Relaxed structures: P63/mmc Tm(0001) on P-3m1 La2O2S(0001)

4 cells of Tm(0001) on 3 of La2O2S(0001), with [2-1-10] along [1-100]; the film is strained by −1.3% and −1.3% in the plane and +1.2% along its normal. The learned potential PET-MAD placed the film on the substrate, for up to three pairs of terminations. DFT then relaxed up to 6 Å on each side of the interface, with the rest of the substrate held and the rest of the film rigid, and the same atoms of each slab alone.

The interface (La18O18S9Tm20), relaxed in r2SCAN+rVV10:
65
Lattice="0 7.0017 0 -6.0636 -3.5008 0 0 0 46.08" pbc="T T F"
O -2.026 -1.17 6.674
O -4.048 2.33 6.674
O -0.005 2.33 6.674
La -4.048 -2.337 7.242
La -2.027 1.164 7.242
La -0.006 4.665 7.242
S -4.047 0 9.209
S -0.005 0.001 9.209
S -2.026 3.501 9.209
La -2.028 -1.17 11.166
La -4.049 2.331 11.166
La -0.007 2.331 11.166
O -4.042 -2.334 11.799
O -2.021 1.167 11.799
O 0 4.668 11.799
O -2.021 -1.167 13.579
O -4.042 2.334 13.579
O 0 2.334 13.579
La -4.042 -2.334 14.213
La -2.021 1.167 14.213
La 0 4.668 14.213
S -4.042 0 16.154
S 0 0 16.154
S -2.021 3.501 16.154
La -2.021 -1.167 18.096
La -4.042 2.334 18.096
La 0 2.334 18.096
O -4.042 -2.334 18.73
O -2.021 1.167 18.73
O 0 4.668 18.73
O -2.021 -1.167 20.51
O -4.042 2.334 20.51
O 0 2.334 20.51
La -2.021 1.167 21.142
La -4.042 4.667 21.142
La -0.001 4.667 21.142
S -4.043 -0.001 23.11
S -2.022 3.5 23.106
S -0.001 7 23.087
La -0.018 2.302 24.977
La -4.06 2.361 24.977
La -1.99 5.833 24.977
O -4.024 -1.785 26.046
O -5.598 0.871 26.045
O -2.511 0.906 26.046
Tm -4.045 -0.002 27.517
Tm -1.349 1.527 27.81
Tm -4.066 3.9 27.811
Tm -0.653 5.067 27.808
Tm -5.154 -1.684 30.513
Tm -2.033 -0.131 30.51
Tm -4.939 1.795 30.508
Tm -2.022 3.495 30.628
Tm -4.043 -0.008 33.297
Tm -1.011 1.742 33.297
Tm -4.043 3.492 33.297
Tm -1.011 5.243 33.297
Tm -5.048 -1.759 36.229
Tm -2.017 -0.009 36.229
Tm -5.048 1.742 36.229
Tm -2.017 3.492 36.229
Tm -4.039 -0.022 39.046
Tm -1.007 1.728 39.046
Tm -4.039 3.478 39.046
Tm -1.007 5.229 39.046

The strained slab of P63/mmc Tm(0001) alone (Tm20), relaxed in r2SCAN+rVV10:
20
Lattice="0 7.0017 0 -6.0636 -3.5008 0 0 0 25.6" pbc="T T F"
Tm -4.066 -0.042 7.308
Tm -1.034 1.709 7.305
Tm -4.067 3.46 7.299
Tm -1.035 5.21 7.302
Tm -5.074 -1.786 10.033
Tm -2.042 -0.035 10.035
Tm -5.074 1.715 10.033
Tm -2.042 3.466 10.031
Tm -4.061 -0.032 12.813
Tm -1.029 1.718 12.813
Tm -4.061 3.469 12.813
Tm -1.029 5.219 12.813
Tm -5.067 -1.783 15.745
Tm -2.035 -0.033 15.745
Tm -5.067 1.718 15.745
Tm -2.035 3.468 15.745
Tm -4.058 -0.046 18.562
Tm -1.026 1.704 18.562
Tm -4.058 3.455 18.562
Tm -1.026 5.205 18.562
